Relaxed surfaces of LaRh (P63/mmc)

Miller indices refer to the conventional cell with roughly a = 4.7 Å, c = 5.8 Å. A slab's termination, or an adsorbate's site, needn't be the most stable one. Unless it was free, the lattice is the bulk crystal's, which may come from another functional.

A (11-20) slab (14 La and 14 Rh atoms), relaxed in r2SCAN with the first 16 atoms held:
28
Lattice="5.9386 0 0 0 8.286 0 0 0 32.3838" pbc="T T F"
Rh 1.485 1.381 12.604
La 4.454 1.381 12.604
La 1.485 6.905 12.604
Rh 4.454 6.905 12.604
La 1.485 2.762 14.996
Rh 4.454 2.762 14.996
Rh 1.485 5.524 14.996
La 4.454 5.524 14.996
Rh 1.485 1.381 17.388
La 4.454 1.381 17.388
La 1.485 6.905 17.388
Rh 4.454 6.905 17.388
La 1.485 2.762 19.78
Rh 4.454 2.762 19.78
Rh 1.485 5.524 19.78
La 4.454 5.524 19.78
La 1.485 0.409 9.627
Rh 4.454 3.006 9.944
La 4.454 5.424 9.96
Rh 1.485 5.854 10.04
Rh 4.454 0.339 10.187
La 1.485 3.542 11.037
La 4.454 0.601 21.347
Rh 1.485 3.804 22.197
Rh 4.454 6.575 22.344
Rh 1.485 1.137 22.44
La 1.485 7.006 22.424
La 4.454 3.734 22.757

A (21-30) slab (28 La and 28 Rh atoms), relaxed in r2SCAN with the first 20 atoms held:
56
Lattice="5.9386 0 0 0 25.3142 0 0 0 26.6014" pbc="T T F"
Rh 1.485 3.616 11.474
La 4.454 3.616 11.474
Rh 1.485 16.273 11.474
La 4.454 16.273 11.474
La 1.485 10.849 12.518
Rh 4.454 10.849 12.518
La 1.485 23.506 12.518
Rh 4.454 23.506 12.518
Rh 1.485 8.137 13.04
La 4.454 8.137 13.04
Rh 1.485 20.794 13.04
La 4.454 20.794 13.04
La 1.485 2.712 14.084
Rh 4.454 2.712 14.084
La 1.485 15.369 14.084
Rh 4.454 15.369 14.084
Rh 1.485 0 14.606
La 4.454 0 14.606
Rh 1.485 12.657 14.606
La 4.454 12.657 14.606
La 1.485 23.219 7.742
Rh 4.454 23.538 8.038
Rh 4.454 2.255 9.207
La 1.485 2.138 9.273
Rh 4.454 14.585 9.308
La 1.485 14.162 9.421
La 4.454 8.955 9.632
Rh 1.485 11.79 9.571
La 4.454 21.602 9.568
Rh 1.485 24.556 9.81
Rh 1.485 21.64 10.258
La 4.454 25.205 10.325
Rh 4.454 6.659 10.45
Rh 1.485 9.24 10.41
La 4.454 12.393 10.373
La 1.485 6.447 10.732
La 1.485 18.92 10.852
Rh 4.454 19.249 10.878
La 1.485 6.239 15.149
Rh 4.454 6.697 15.372
Rh 1.485 9.091 15.533
La 1.485 19.775 15.533
Rh 4.454 19.576 15.705
La 4.454 4.042 16.399
La 4.454 16.93 16.384
Rh 1.485 4.08 16.472
Rh 1.485 16.79 16.609
La 4.454 9.053 16.725
Rh 4.454 14.071 16.821
La 1.485 11.084 16.855
La 1.485 24.057 16.94
La 4.454 21.727 17.302
Rh 4.454 24.192 17.278
Rh 4.454 11.36 17.374
La 1.485 14.473 17.464
Rh 1.485 21.647 17.66

A (21-30) slab (28 La and 28 Rh atoms), relaxed in r2SCAN with the first 20 atoms held:
56
Lattice="5.9386 0 0 0 25.3142 0 0 0 26.6014" pbc="T T F"
Rh 1.485 3.616 11.474
La 4.454 3.616 11.474
Rh 1.485 16.273 11.474
La 4.454 16.273 11.474
La 1.485 10.849 12.518
Rh 4.454 10.849 12.518
La 1.485 23.506 12.518
Rh 4.454 23.506 12.518
Rh 1.485 8.137 13.04
La 4.454 8.137 13.04
Rh 1.485 20.794 13.04
La 4.454 20.794 13.04
La 1.485 2.712 14.084
Rh 4.454 2.712 14.084
La 1.485 15.369 14.084
Rh 4.454 15.369 14.084
Rh 1.485 0 14.606
La 4.454 0 14.606
Rh 1.485 12.657 14.606
La 4.454 12.657 14.606
La 1.485 23.227 7.704
Rh 4.454 23.54 8.034
Rh 4.454 2.216 9.207
La 1.485 2.139 9.299
Rh 4.454 14.574 9.293
La 1.485 14.162 9.453
La 4.454 8.955 9.647
Rh 1.485 11.788 9.562
La 4.454 21.598 9.552
Rh 1.485 24.507 9.777
Rh 1.485 21.642 10.272
La 4.454 25.196 10.337
Rh 1.485 9.245 10.418
La 4.454 12.389 10.359
Rh 4.454 6.651 10.456
La 1.485 6.452 10.684
La 1.485 18.934 10.821
Rh 4.454 19.252 10.869
La 1.485 6.315 15.151
Rh 4.454 6.792 15.447
Rh 1.485 9.244 15.479
La 1.485 19.818 15.544
Rh 4.454 19.602 15.715
Rh 1.485 4.145 16.428
La 4.454 4.075 16.382
La 4.454 16.959 16.354
Rh 1.485 16.828 16.621
La 4.454 9.142 16.707
Rh 4.454 14.123 16.796
La 1.485 11.146 16.911
La 1.485 24.093 16.96
La 4.454 21.775 17.31
Rh 4.454 24.243 17.29
Rh 4.454 11.436 17.394
La 1.485 14.533 17.478
Rh 1.485 21.655 17.666

A (0001) slab (6 La and 6 Rh atoms), relaxed in r2SCAN:
12
Lattice="4.7839 0 0 -2.392 4.143 0 0 0 30.4866" pbc="T T F"
La 2.132 1.166 7.907
Rh -0.265 2.55 7.957
Rh 2.131 1.161 10.838
La -0.259 2.542 10.828
La 2.113 1.171 13.772
Rh -0.282 2.548 13.838
Rh 2.164 1.126 16.739
La -0.215 2.523 16.793
La 1.953 1.136 19.643
Rh -0.03 2.463 20.003
Rh -1.431 2.691 22.143
La 1.477 3.921 22.63
